Relaxed point defects in AlGa2InO6 (Pna21)

Each is one defect in a periodic cell, named by the atoms that it adds and removes. Nearby atoms may have rearranged, and its site needn't be the most stable one. Unless it was free, the lattice is the bulk crystal's, which may come from another functional.

One O vacancy (Al8Ga16In8O47, charge +2), loosely relaxed in r2SCAN:
79
Lattice="5.1983 8.6837 0 5.1983 -8.6837 0 5.1983 0 -9.5792" pbc="T T T"
Al 13.849 -1.413 -9.567
Al 11.269 -2.901 -9.521
Al 8.83 -1.443 -9.373
Al 11.089 5.631 -9.438
O 7.582 -2.632 -8.799
O 10.372 7.187 -8.66
O 10.451 -1.525 -8.463
O 12.94 -2.694 -8.438
O 7.711 -0.159 -8.389
O 12.926 -0.098 -8.323
O 10.21 4.499 -8.265
O 10.226 -7.061 -8.181
O 10.315 -4.08 -8.217
O 7.657 2.806 -8.178
O 12.833 2.903 -8.181
O 10.277 1.507 -8.148
Ga 8.525 -7.272 -7.581
Ga 8.545 1.315 -7.589
Ga 11.127 3.026 -7.557
Ga 5.964 3.068 -7.569
Ga 12.186 -1.371 -7.072
Ga 6.981 -1.326 -6.967
Ga 9.513 5.617 -6.773
Ga 9.705 -3.089 -6.666
O 6.082 -2.769 -6.203
O 8.702 -1.606 -6.231
O 8.608 7.094 -6.005
O 11.378 -2.695 -5.907
O 6.356 0.089 -5.872
O 8.9 4.203 -5.765
O 8.612 -7.171 -5.745
O 8.89 -4.431 -5.717
O 8.644 1.453 -5.747
O 6.025 2.861 -5.731
O 11.232 2.855 -5.723
O 11.563 -0.084 -5.624
In 4.556 -0.204 -4.872
In 7.035 -4.027 -4.786
In 9.546 -0.284 -4.808
Al 6.973 -7.19 -4.697
Al 6.972 1.422 -4.743
Al 4.328 2.894 -4.679
Al 9.59 2.88 -4.709
In 7.091 4.454 -4.739
Ga 7.03 7.34 -4.212
O 7.85 -5.875 -3.688
O 5.319 1.566 -3.742
O 10.488 1.574 -3.712
O 7.93 2.714 -3.705
O 2.749 0.196 -3.602
O 5.266 -4.475 -3.489
O 5.351 -1.555 -3.456
O 7.846 0.167 -3.52
O 5.269 4.143 -3.475
O 8.002 -2.743 -3.436
O 10.57 -1.481 -3.406
O 7.867 5.899 -3.414
Ga 4.377 -2.951 -2.787
Ga 9.709 -2.971 -2.798
Ga 7.031 -1.334 -2.785
Ga 6.002 -5.648 -2.098
Ga 3.343 1.166 -2.061
Ga 8.617 1.345 -2.129
Ga 5.943 2.985 -2.07
O 4.334 -5.939 -1.286
O 1.703 1.584 -1.302
O 6.949 1.626 -1.315
O 4.31 2.575 -1.278
O 9.296 -0.088 -1.073
O 6.695 -4.268 -0.964
O 4.063 -0.201 -0.996
O 6.611 4.419 -1.005
O 4.398 -2.868 -0.918
O 6.968 -1.471 -0.938
O 4.326 5.774 -0.944
In 3.299 -4.59 -0.094
In 5.942 0.334 -0.084
In 3.32 3.967 -0.101
In 0.654 0.378 -0.029

One Ga vacancy (Al8Ga15In8O48, charge -3), loosely relaxed in r2SCAN:
79
Lattice="5.1983 8.6837 0 5.1983 -8.6837 0 5.1983 0 -9.5792" pbc="T T T"
Al 8.618 -1.406 -9.55
Al 13.83 -1.378 -9.553
Al 11.186 -2.807 -9.536
Al 11.209 5.854 -9.52
O 10.311 7.207 -8.573
O 7.616 -2.672 -8.471
O 12.903 -2.714 -8.527
O 10.488 -1.425 -8.393
O 12.942 -0.101 -8.369
O 7.727 -0.132 -8.328
O 10.271 1.647 -8.261
O 12.914 2.875 -8.253
O 10.289 4.571 -8.289
O 10.284 -7.083 -8.229
O 10.292 -4.134 -8.242
O 7.663 2.815 -8.212
Ga 8.581 -7.321 -7.615
Ga 8.591 1.341 -7.616
Ga 5.978 3.064 -7.571
Ga 11.216 3.084 -7.616
Ga 12.106 -1.357 -7.017
Ga 6.991 -1.35 -6.935
Ga 9.606 -3.115 -6.756
Ga 9.574 5.61 -6.785
O 8.628 7.061 -6.183
O 6.083 -2.769 -6.106
O 11.297 -2.803 -6.069
O 8.671 -1.655 -6.106
O 11.514 0.037 -5.87
O 6.287 0.07 -5.873
O 8.673 -7.275 -5.768
O 8.628 1.413 -5.786
O 11.296 2.806 -5.798
O 8.926 4.14 -5.842
O 8.853 -4.483 -5.729
O 6.055 2.88 -5.733
Al 6.965 -7.316 -4.763
In 4.465 -0.405 -4.818
In 9.692 -0.337 -4.844
Al 6.967 1.375 -4.763
In 7.162 4.608 -4.759
In 6.996 -4.084 -4.739
Al 4.38 2.844 -4.725
Al 9.627 2.846 -4.712
O 10.469 1.408 -3.84
O 7.953 -6.025 -3.731
O 5.328 1.567 -3.742
O 7.935 2.665 -3.744
O 5.372 -4.708 -3.588
O 2.673 0.124 -3.527
O 7.876 0.105 -3.549
O 5.27 4.141 -3.503
O 7.949 -2.826 -3.37
O 5.279 -1.569 -3.417
O 10.572 -1.556 -3.383
O 7.972 5.738 -3.342
Ga 9.66 -3.014 -2.799
Ga 6.914 -1.375 -2.837
Ga 7.16 7.211 -2.839
Ga 8.585 1.328 -2.182
Ga 3.323 1.36 -2.144
Ga 5.954 3.032 -2.082
Ga 5.92 -5.482 -2.02
O 6.855 -6.978 -1.352
O 4.278 -5.958 -1.302
O 6.914 1.636 -1.348
O 4.27 2.769 -1.316
O 9.287 -0.047 -1.062
O 1.745 -1.433 -0.976
O 6.971 -1.428 -0.968
O 4.048 0.017 -0.969
O 6.605 4.437 -0.953
O 6.676 -4.195 -0.922
O 4.345 5.843 -0.948
O 4.35 -2.749 -0.737
In 3.341 -4.489 -0.177
In 0.726 0.321 -0.105
In 5.929 0.319 -0.086
In 3.332 4.113 -0.028

One Ga vacancy (Al8Ga15In8O48, charge -2, atomic moments summing to 0.8 μB), loosely relaxed in r2SCAN:
79
Lattice="5.1983 8.6837 0 5.1983 -8.6837 0 5.1983 0 -9.5792" pbc="T T T"
Al 11.174 -2.822 -9.535
Al 8.639 -1.409 -9.544
Al 13.83 -1.398 -9.536
Al 11.214 5.842 -9.526
O 7.636 -2.696 -8.493
O 12.918 -2.723 -8.513
O 10.304 7.177 -8.547
O 10.429 -1.448 -8.423
O 7.718 -0.139 -8.322
O 12.926 -0.12 -8.344
O 12.891 2.869 -8.269
O 10.303 4.552 -8.317
O 10.28 -7.097 -8.212
O 10.291 -4.13 -8.248
O 10.256 1.627 -8.235
O 7.661 2.809 -8.204
Ga 8.566 -7.311 -7.632
Ga 8.575 1.334 -7.59
Ga 5.972 3.065 -7.579
Ga 11.202 3.072 -7.607
Ga 12.131 -1.347 -6.969
Ga 7.004 -1.351 -6.928
Ga 9.605 -3.098 -6.767
Ga 9.583 5.631 -6.84
O 6.093 -2.781 -6.141
O 11.305 -2.801 -6.072
O 8.682 -1.636 -6.109
O 8.629 7.045 -6.133
O 8.647 -7.254 -5.783
O 11.508 0.039 -5.847
O 6.298 0.057 -5.843
O 8.616 1.426 -5.759
O 11.285 2.803 -5.791
O 8.934 4.172 -5.834
O 8.85 -4.463 -5.733
O 6.046 2.877 -5.741
In 4.454 -0.332 -4.849
In 9.679 -0.333 -4.819
Al 6.965 1.393 -4.751
Al 12.152 1.385 -4.766
In 7.162 4.608 -4.781
In 6.99 -4.077 -4.749
Al 4.371 2.862 -4.737
Al 9.622 2.857 -4.709
O 10.451 1.41 -3.814
O 5.314 1.548 -3.755
O 7.958 -6.022 -3.735
O 7.903 2.702 -3.729
O 5.378 -4.709 -3.582
O 5.317 -1.642 -3.549
O 2.688 0.125 -3.538
O 7.853 0.11 -3.522
O 5.3 4.151 -3.521
O 7.958 -2.803 -3.387
O 10.609 -1.6 -3.41
O 8.042 5.782 -3.319
Ga 9.659 -3.027 -2.793
Ga 6.919 -1.385 -2.804
Ga 7.149 7.273 -2.806
Ga 8.581 1.31 -2.143
Ga 3.329 1.38 -2.141
Ga 5.977 3.026 -2.097
Ga 5.915 -5.496 -2.02
O 6.858 -6.989 -1.354
O 4.275 -5.969 -1.285
O 6.903 1.621 -1.334
O 4.286 2.788 -1.332
O 1.754 -1.426 -0.963
O 6.951 -1.435 -0.956
O 9.288 -0.069 -1.041
O 4.052 0.007 -0.998
O 6.641 4.476 -1.032
O 4.347 5.84 -0.95
O 6.675 -4.2 -0.925
O 4.347 -2.758 -0.786
In 3.345 -4.491 -0.167
In 0.73 0.328 -0.091
In 5.914 0.317 -0.059
In 3.322 4.103 -0.029

One Al vacancy (Al7Ga16In8O48, charge -3), loosely relaxed in r2SCAN:
79
Lattice="5.1983 8.6837 0 5.1983 -8.6837 0 5.1983 0 -9.5792" pbc="T T T"
In 8.515 4.261 -9.569
Al 11.259 -2.881 -9.481
Al 8.633 -1.448 -9.494
Al 11.281 5.739 -9.513
O 7.772 -2.853 -8.556
O 10.252 -1.635 -8.438
O 7.748 -0.201 -8.352
O 10.209 -7.167 -8.27
O 10.282 -4.223 -8.303
O 12.739 -2.931 -8.287
O 10.279 1.555 -8.259
O 7.682 2.77 -8.277
O 10.334 4.513 -8.286
O 10.628 7.077 -8.312
O 12.777 -0.069 -8.189
O 12.871 2.814 -8.179
Ga 8.573 1.283 -7.68
Ga 5.986 2.973 -7.67
Ga 11.164 3.013 -7.594
Ga 8.536 -7.368 -7.544
Ga 6.886 -1.296 -6.965
Ga 9.586 -2.986 -6.914
Ga 12.242 -1.383 -6.941
Ga 9.613 5.723 -6.914
O 8.596 -1.608 -6.116
O 8.71 7.12 -6.074
O 6.076 -2.755 -6.043
O 11.222 -2.679 -6.019
O 6.253 0.158 -5.905
O 8.917 -4.396 -5.782
O 8.659 1.485 -5.83
O 6.057 2.905 -5.807
O 11.246 2.884 -5.762
O 8.92 4.285 -5.822
O 8.643 -7.183 -5.707
O 11.539 0.061 -5.734
In 9.665 -0.306 -4.879
In 7.09 4.649 -4.859
In 7.102 -4.001 -4.782
In 4.515 -0.255 -4.778
Al 6.969 1.457 -4.834
Al 9.591 2.921 -4.802
Al 6.958 -7.224 -4.728
Al 4.368 2.922 -4.745
O 5.328 1.614 -3.795
O 10.48 1.604 -3.772
O 7.946 2.768 -3.805
O 7.846 -5.863 -3.74
O 7.837 0.19 -3.681
O 5.315 -4.492 -3.52
O 10.61 -1.569 -3.466
O 2.732 0.216 -3.451
O 5.318 4.17 -3.519
O 5.47 -1.525 -3.425
O 8.019 5.918 -3.427
O 8.008 -2.75 -3.342
Ga 4.537 -2.961 -2.781
Ga 7.078 7.367 -2.805
Ga 9.707 -2.99 -2.748
Ga 7.193 -1.236 -2.656
Ga 8.56 1.43 -2.272
Ga 5.996 -5.673 -2.077
Ga 5.893 3.022 -2.044
Ga 3.291 1.271 -1.889
O 4.284 -5.901 -1.375
O 9.173 -0.094 -1.449
O 6.866 1.586 -1.418
O 6.756 -7.191 -1.28
O 4.192 2.777 -1.308
O 6.668 -4.275 -0.991
O 1.76 -1.487 -0.963
O 4.122 -0.096 -0.952
O 6.726 4.358 -1
O 4.344 -2.874 -0.95
O 6.707 -1.523 -0.948
O 4.54 5.716 -0.947
In 0.346 0.061 -0.151
In 3.367 -4.631 -0.044
In 6.047 0.228 -0.034

One Al vacancy (Al7Ga16In8O48, charge -2, atomic moments summing to 0.8 μB), loosely relaxed in r2SCAN:
79
Lattice="5.1983 8.6837 0 5.1983 -8.6837 0 5.1983 0 -9.5792" pbc="T T T"
In 5.805 0.134 -9.578
In 8.524 4.258 -9.568
Al 11.269 -2.861 -9.52
Al 8.663 -1.453 -9.509
Al 11.283 5.748 -9.511
O 7.797 -2.84 -8.546
O 10.273 -1.607 -8.47
O 7.744 -0.177 -8.355
O 10.28 -4.204 -8.307
O 12.711 -2.922 -8.302
O 10.28 1.558 -8.257
O 7.67 2.779 -8.275
O 10.332 4.521 -8.279
O 10.654 7.09 -8.305
O 10.213 -7.136 -8.241
O 12.798 -0.063 -8.227
O 12.873 2.827 -8.168
Ga 8.578 1.31 -7.672
Ga 5.984 3.014 -7.646
Ga 11.165 3.016 -7.595
Ga 8.528 -7.36 -7.545
Ga 12.232 -1.397 -6.987
Ga 9.561 -3.004 -6.923
Ga 6.891 -1.321 -6.94
Ga 9.62 5.707 -6.896
O 8.594 -1.609 -6.134
O 8.688 7.098 -6.096
O 6.078 -2.775 -6.033
O 11.187 -2.656 -6.01
O 6.258 0.127 -5.871
O 8.915 -4.417 -5.784
O 11.542 0.049 -5.751
O 8.642 1.469 -5.819
O 6.053 2.897 -5.788
O 11.23 2.859 -5.755
O 8.904 4.274 -5.819
O 8.635 -7.185 -5.703
In 9.67 -0.323 -4.913
In 7.064 4.654 -4.881
In 7.095 -4.045 -4.795
In 4.47 -0.256 -4.816
Al 6.957 1.441 -4.82
Al 9.579 2.912 -4.804
Al 6.944 -7.243 -4.724
Al 4.366 2.917 -4.732
O 5.321 1.603 -3.772
O 10.439 1.569 -3.762
O 7.934 2.753 -3.8
O 7.828 -5.883 -3.721
O 7.857 0.164 -3.628
O 5.293 -4.518 -3.525
O 5.37 -1.563 -3.465
O 2.712 0.203 -3.469
O 5.31 4.178 -3.517
O 7.982 -2.771 -3.374
O 7.945 5.899 -3.42
O 10.514 -1.469 -3.337
Ga 4.463 -3.011 -2.799
Ga 7.061 -1.295 -2.758
Ga 7.05 7.376 -2.798
Ga 9.67 -3.005 -2.735
Ga 8.577 1.487 -2.338
Ga 6.027 -5.658 -2.073
Ga 5.917 3.025 -2.04
Ga 3.334 1.281 -1.94
O 4.312 -5.911 -1.367
O 9.332 -0.045 -1.367
O 6.93 1.593 -1.403
O 1.605 1.508 -1.296
O 4.223 2.774 -1.304
O 6.688 -4.259 -1.007
O 4.359 -2.878 -0.967
O 1.787 -1.487 -0.956
O 6.759 -1.49 -0.994
O 4.126 -0.092 -0.973
O 6.737 4.365 -0.994
O 4.537 5.719 -0.939
In 3.371 -4.637 -0.042
In 6.037 0.241 -0.049

One In vacancy (Al8Ga16In7O48, charge -3), loosely relaxed in r2SCAN:
79
Lattice="5.1983 8.6837 0 5.1983 -8.6837 0 5.1983 0 -9.5792" pbc="T T T"
Al 11.13 -2.924 -9.518
Al 13.817 -1.453 -9.497
Al 8.636 -1.447 -9.533
Al 11.309 5.788 -9.494
O 12.902 -2.754 -8.47
O 10.319 -1.513 -8.486
O 10.296 7.117 -8.515
O 7.641 -2.594 -8.415
O 10.401 -4.09 -8.253
O 12.902 -0.174 -8.311
O 7.705 -0.088 -8.333
O 12.828 2.776 -8.344
O 10.319 4.525 -8.322
O 10.23 1.61 -8.214
O 7.637 2.833 -8.199
O 10.293 -7.191 -8.138
Ga 8.528 -7.287 -7.671
Ga 11.106 -5.63 -7.635
Ga 8.546 1.361 -7.591
Ga 11.238 3.053 -7.628
Ga 7.028 -1.362 -6.955
Ga 9.565 -3.063 -6.909
Ga 12.181 -1.355 -6.908
Ga 9.61 5.648 -6.887
O 6.078 -2.76 -6.078
O 8.689 -1.622 -6.093
O 8.673 7.059 -6.119
O 11.245 -2.722 -6.038
O 8.622 -7.249 -5.799
O 8.889 -4.465 -5.819
O 6.347 0.024 -5.806
O 11.501 0.058 -5.827
O 6.036 2.842 -5.778
O 11.243 2.89 -5.768
O 8.91 4.232 -5.81
O 8.636 1.449 -5.748
In 4.492 -0.331 -4.854
Al 6.969 -7.26 -4.783
In 7.084 -4.072 -4.798
In 9.684 -0.319 -4.813
Al 4.36 2.849 -4.78
In 7.064 4.591 -4.841
Al 6.954 1.407 -4.748
Al 9.572 2.868 -4.748
O 7.915 -5.945 -3.781
O 5.248 1.478 -3.813
O 10.527 1.524 -3.816
O 7.877 2.76 -3.767
O 5.281 4.098 -3.572
O 5.281 -4.548 -3.499
O 2.707 0.148 -3.54
O 7.901 0.156 -3.497
O 7.99 5.916 -3.475
O 8.019 -2.816 -3.386
O 5.386 -1.634 -3.434
O 10.562 -1.585 -3.367
Ga 7.065 -1.36 -2.771
Ga 7.072 7.34 -2.782
Ga 4.425 -3.069 -2.706
Ga 9.731 -3.098 -2.71
Ga 3.438 1.336 -2.133
Ga 5.916 -5.66 -2.005
Ga 8.547 1.327 -2.016
Ga 6.047 3.132 -1.984
O 6.81 1.563 -1.395
O 4.3 2.803 -1.357
O 4.327 -6.06 -1.272
O 1.756 1.621 -1.345
O 6.538 4.693 -1.244
O 6.669 -4.232 -1.011
O 9.253 -0.123 -0.996
O 4.095 -0.038 -1.008
O 4.379 -2.743 -0.936
O 6.943 -1.469 -0.931
O 1.772 -1.394 -0.944
O 4.258 5.841 -0.908
In 0.702 0.326 -0.084
In 5.919 0.285 -0.003
In 3.304 4.094 -0.038

One In vacancy (Al8Ga16In7O48, charge -2, atomic moments summing to 0.8 μB), loosely relaxed in r2SCAN:
79
Lattice="5.1983 8.6837 0 5.1983 -8.6837 0 5.1983 0 -9.5792" pbc="T T T"
Al 11.159 -2.934 -9.511
Al 8.666 -1.472 -9.527
Al 13.841 -1.431 -9.519
Al 11.329 5.783 -9.45
O 12.935 -2.752 -8.499
O 10.351 -1.511 -8.485
O 10.321 7.133 -8.533
O 7.663 -2.611 -8.395
O 12.923 -0.163 -8.324
O 7.723 -0.102 -8.322
O 12.852 2.829 -8.303
O 10.32 4.54 -8.301
O 10.278 -7.135 -8.209
O 10.425 -4.083 -8.247
O 10.246 1.606 -8.219
O 7.654 2.823 -8.205
Ga 8.534 -7.271 -7.675
Ga 11.13 -5.623 -7.625
Ga 8.564 1.354 -7.593
Ga 11.237 3.053 -7.628
Ga 9.57 -3.069 -6.903
Ga 7.026 -1.367 -6.94
Ga 12.17 -1.34 -6.928
Ga 9.585 5.637 -6.862
O 6.057 -2.751 -6.07
O 8.686 -1.632 -6.084
O 8.657 7.061 -6.121
O 11.244 -2.712 -6.044
O 8.627 -7.236 -5.793
O 8.899 -4.454 -5.788
O 6.324 0.044 -5.831
O 11.5 0.076 -5.837
O 6.038 2.851 -5.765
O 11.228 2.886 -5.759
O 8.891 4.229 -5.792
O 8.629 1.455 -5.747
In 4.479 -0.318 -4.869
Al 6.961 -7.256 -4.783
In 7.063 -4.079 -4.822
In 9.685 -0.311 -4.839
Al 6.948 1.409 -4.765
Al 4.357 2.857 -4.767
In 7.055 4.606 -4.837
Al 9.561 2.868 -4.746
O 7.891 -5.944 -3.76
O 5.258 1.509 -3.791
O 10.495 1.528 -3.8
O 7.876 2.734 -3.736
O 5.263 -4.548 -3.485
O 7.884 0.141 -3.523
O 2.695 0.151 -3.539
O 5.288 4.122 -3.529
O 7.953 -2.818 -3.4
O 5.339 -1.617 -3.434
O 10.542 -1.571 -3.385
O 7.952 5.887 -3.43
Ga 9.656 -3.061 -2.779
Ga 7.021 -1.351 -2.789
Ga 7.051 7.349 -2.79
Ga 4.407 -3.06 -2.703
Ga 3.397 1.322 -2.117
Ga 8.543 1.312 -2.086
Ga 5.957 -5.651 -2.034
Ga 6.013 3.054 -2.027
O 6.84 1.553 -1.377
O 4.286 2.776 -1.35
O 1.697 1.589 -1.35
O 9.462 2.722 -1.338
O 6.607 4.547 -1.106
O 6.692 -4.251 -1.01
O 9.297 -0.067 -1.01
O 4.085 -0.043 -1.006
O 4.411 -2.753 -0.926
O 1.791 -1.451 -0.948
O 6.981 -1.462 -0.949
O 4.342 5.825 -0.948
In 0.751 0.271 -0.03
In 5.925 0.28 -0.017
In 3.333 4.097 -0.032

One interstitial O atom (Al8Ga16In8O49, charge -2), loosely relaxed in r2SCAN:
81
Lattice="5.1983 8.6837 0 5.1983 -8.6837 0 5.1983 0 -9.5792" pbc="T T T"
Al 13.871 -1.323 -9.567
In 6.002 0.416 -9.55
Al 11.235 5.866 -9.522
In 8.536 4.086 -9.36
O 7.482 2.296 -8.721
O 7.744 -2.778 -8.569
O 12.811 -2.484 -8.593
O 10.284 -1.47 -8.636
O 10.392 7.252 -8.571
O 12.933 -0.031 -8.375
O 10.34 -4.088 -8.304
O 7.753 -0.263 -8.298
O 10.354 4.584 -8.261
O 10.301 -6.956 -8.173
O 10.254 1.629 -8.238
O 12.871 2.874 -8.2
Ga 8.622 -7.275 -7.632
Ga 8.56 1.283 -7.643
Ga 11.19 3.059 -7.581
Ga 6.255 3.188 -7.595
O 7.934 4.166 -7.148
Ga 12.236 -1.34 -7.005
Ga 9.582 -3.069 -6.856
Ga 6.924 -1.375 -6.934
Ga 9.46 5.411 -6.688
O 8.685 7.023 -6.163
O 6.07 -2.83 -6.145
O 11.218 -2.643 -6.059
O 8.623 -1.656 -6.123
O 11.519 0.063 -5.913
O 8.639 -7.253 -5.787
O 8.909 -4.47 -5.792
O 6.3 0.044 -5.826
O 8.61 1.499 -5.81
O 6.048 2.834 -5.726
O 11.225 2.859 -5.74
O 9.201 4.507 -5.047
In 4.456 -0.326 -4.891
In 9.69 -0.346 -4.911
In 7.087 4.611 -4.945
In 7.076 -4.111 -4.811
Al 6.959 1.401 -4.752
Al 12.165 1.368 -4.779
Al 4.389 2.843 -4.772
Al 9.616 2.804 -4.618
O 7.958 -6 -3.784
O 10.468 1.394 -3.849
O 5.27 1.501 -3.753
O 7.939 2.657 -3.694
O 2.699 0.104 -3.602
O 7.873 0.123 -3.573
O 5.315 -1.684 -3.53
O 5.306 4.139 -3.52
O 7.946 -2.842 -3.396
O 10.487 -1.566 -3.386
O 5.51 -4.659 -3.326
O 7.802 5.832 -3.341
Ga 4.37 -3.186 -3.003
Ga 6.992 -1.353 -2.891
Ga 9.637 -3.068 -2.751
Ga 6.997 7.38 -2.799
Ga 3.399 1.387 -2.188
Ga 8.588 1.329 -2.136
Ga 5.95 3.086 -2.026
Ga 6.043 -5.578 -1.812
O 6.831 -7.187 -1.559
O 4.294 -5.923 -1.282
O 6.903 1.654 -1.347
O 4.241 2.836 -1.314
O 4.389 -2.872 -1.072
O 6.951 -1.369 -1.061
O 4.069 -0.009 -1.072
O 1.778 -1.426 -0.965
O 9.343 0.001 -1.033
O 6.658 4.468 -0.974
O 6.776 -4.201 -0.85
O 4.347 5.847 -0.907
In 5.918 0.332 -0.086
In 3.346 -4.548 -0.05
Al 6.026 -2.781 -0.002
Al 3.442 -1.413 -0.021

One interstitial O atom (Al8Ga16In8O49, charge -1, atomic moments summing to 0.9 μB), loosely relaxed in r2SCAN:
81
Lattice="5.1983 8.6837 0 5.1983 -8.6837 0 5.1983 0 -9.5792" pbc="T T T"
Al 11.184 -2.81 -9.553
Al 8.617 -1.424 -9.569
Al 13.868 -1.336 -9.558
In 5.98 0.378 -9.568
In 8.575 3.997 -9.497
Al 11.226 5.827 -9.521
O 7.713 -2.796 -8.563
O 10.252 -1.48 -8.599
O 7.56 2.338 -8.586
O 10.341 7.19 -8.557
O 12.731 -2.453 -8.538
O 12.941 -0.05 -8.358
O 10.301 -4.093 -8.31
O 7.713 -0.276 -8.304
O 10.346 4.534 -8.272
O 10.298 -6.976 -8.204
O 10.268 1.584 -8.215
O 12.862 2.848 -8.189
Ga 8.623 -7.288 -7.621
Ga 8.59 1.201 -7.609
Ga 11.184 3.025 -7.555
Ga 6.187 3.174 -7.639
O 7.797 4.51 -7.448
Ga 9.589 -3.045 -6.854
Ga 6.938 -1.369 -6.901
Ga 12.227 -1.3 -6.945
Ga 9.52 5.493 -6.761
O 6.071 -2.81 -6.115
O 8.634 -1.633 -6.115
O 8.687 7.034 -6.135
O 11.211 -2.619 -6.03
O 11.519 0.089 -5.868
O 8.661 -7.241 -5.774
O 8.921 -4.457 -5.795
O 6.303 0.061 -5.832
O 8.631 1.468 -5.785
O 6.104 2.878 -5.769
O 11.261 2.846 -5.718
O 9.068 4.294 -5.398
In 9.704 -0.352 -4.866
In 4.471 -0.31 -4.873
In 7.07 4.648 -4.903
Al 6.979 -7.288 -4.757
In 7.088 -4.11 -4.815
Al 6.978 1.411 -4.762
Al 4.402 2.862 -4.779
Al 9.6 2.792 -4.641
O 7.955 -5.973 -3.764
O 10.478 1.428 -3.795
O 5.309 1.537 -3.777
O 7.925 2.664 -3.675
O 2.706 0.122 -3.574
O 7.898 0.122 -3.566
O 5.347 -1.629 -3.484
O 5.322 4.151 -3.536
O 5.403 -4.596 -3.398
O 7.949 -2.846 -3.385
O 10.521 -1.589 -3.374
O 7.905 5.859 -3.392
Ga 4.423 -3.091 -2.867
Ga 7.033 -1.342 -2.851
Ga 7.028 7.362 -2.796
Ga 9.643 -3.075 -2.75
Ga 3.388 1.359 -2.166
Ga 8.605 1.331 -2.136
Ga 6.009 3.042 -2.09
Ga 6.011 -5.572 -1.892
O 6.856 -7.131 -1.482
O 4.302 2.78 -1.357
O 4.294 -5.914 -1.288
O 6.92 1.617 -1.34
O 4.058 -0.034 -1.052
O 4.37 -2.864 -1.015
O 1.762 -1.445 -0.962
O 6.957 -1.401 -1.016
O 9.345 -0.025 -1.039
O 6.657 4.457 -1.014
O 6.749 -4.214 -0.865
O 4.317 5.811 -0.9
In 5.916 0.314 -0.08
In 3.312 -4.579 -0.037

One interstitial Ga atom (Al8Ga17In8O48, charge +3), loosely relaxed in r2SCAN:
81
Lattice="5.1983 8.6837 0 5.1983 -8.6837 0 5.1983 0 -9.5792" pbc="T T T"
Al 11.21 -2.968 -9.563
In 5.864 -0.025 -9.577
In 11.14 0.222 -9.574
Al 11.214 5.668 -9.552
Al 8.635 -1.562 -9.483
Al 13.773 -1.523 -9.528
Ga 11.072 -5.889 -9.379
O 7.74 -2.928 -8.565
O 12.881 -3.011 -8.518
O 10.282 -1.718 -8.466
O 10.209 6.962 -8.518
O 10.491 -4.315 -8.356
O 10.322 -7.225 -8.313
O 7.68 -0.277 -8.271
O 12.909 -0.259 -8.266
O 12.859 2.691 -8.269
O 7.567 2.794 -8.318
O 10.326 4.449 -8.33
O 10.184 1.509 -8.234
Ga 8.652 -7.388 -7.61
Ga 8.477 1.287 -7.629
Ga 11.166 2.945 -7.635
Ga 6.955 4.153 -7.121
Ga 9.578 -3.053 -6.981
Ga 9.645 5.731 -6.939
Ga 12.217 -1.277 -6.751
Ga 7.049 -1.253 -6.716
O 11.408 -2.925 -6.221
O 6.086 -2.702 -6.119
O 8.743 -1.634 -6.075
O 8.718 7.116 -6.075
O 8.662 4.28 -6.015
O 8.907 -4.42 -5.864
O 6.304 0.15 -5.774
O 8.631 1.508 -5.79
O 11.17 2.897 -5.797
O 6.188 3.022 -5.751
O 8.642 -7.169 -5.738
O 11.49 0.087 -5.746
In 7.089 -4.028 -4.9
Al 4.475 2.947 -4.89
Al 6.952 -7.2 -4.78
In 9.639 -0.254 -4.811
In 4.475 -0.229 -4.784
Al 6.986 1.526 -4.786
Al 9.512 2.941 -4.841
In 7.029 4.66 -4.46
O 5.345 1.656 -3.79
O 7.663 -5.837 -3.701
O 5.211 -4.44 -3.663
O 10.466 1.614 -3.74
O 7.948 2.81 -3.709
O 10.575 -1.616 -3.495
O 7.927 0.215 -3.526
O 5.177 4.154 -3.507
O 7.87 -2.774 -3.392
O 2.663 0.249 -3.449
O 8.033 6.036 -3.402
O 5.355 -1.439 -3.342
Ga 4.517 -2.964 -2.797
Ga 9.574 -3.006 -2.83
Ga 7.062 -1.249 -2.769
Ga 7.011 7.408 -2.783
Ga 6.105 -5.745 -2.487
Ga 5.911 2.855 -2.167
Ga 8.633 1.296 -2.055
Ga 3.3 1.153 -1.896
O 4.267 2.587 -1.351
O 4.456 -5.96 -1.259
O 6.923 1.527 -1.322
O 1.582 1.552 -1.175
O 6.586 4.332 -1.121
O 6.661 -4.49 -0.995
O 4.383 -2.974 -0.959
O 9.236 -0.184 -1.037
O 4.333 5.779 -0.988
O 1.755 -1.586 -0.95
O 6.932 -1.572 -0.914
O 4.084 -0.209 -0.924
In 3.463 4.023 -0.152
In 3.19 -4.663 -0.146
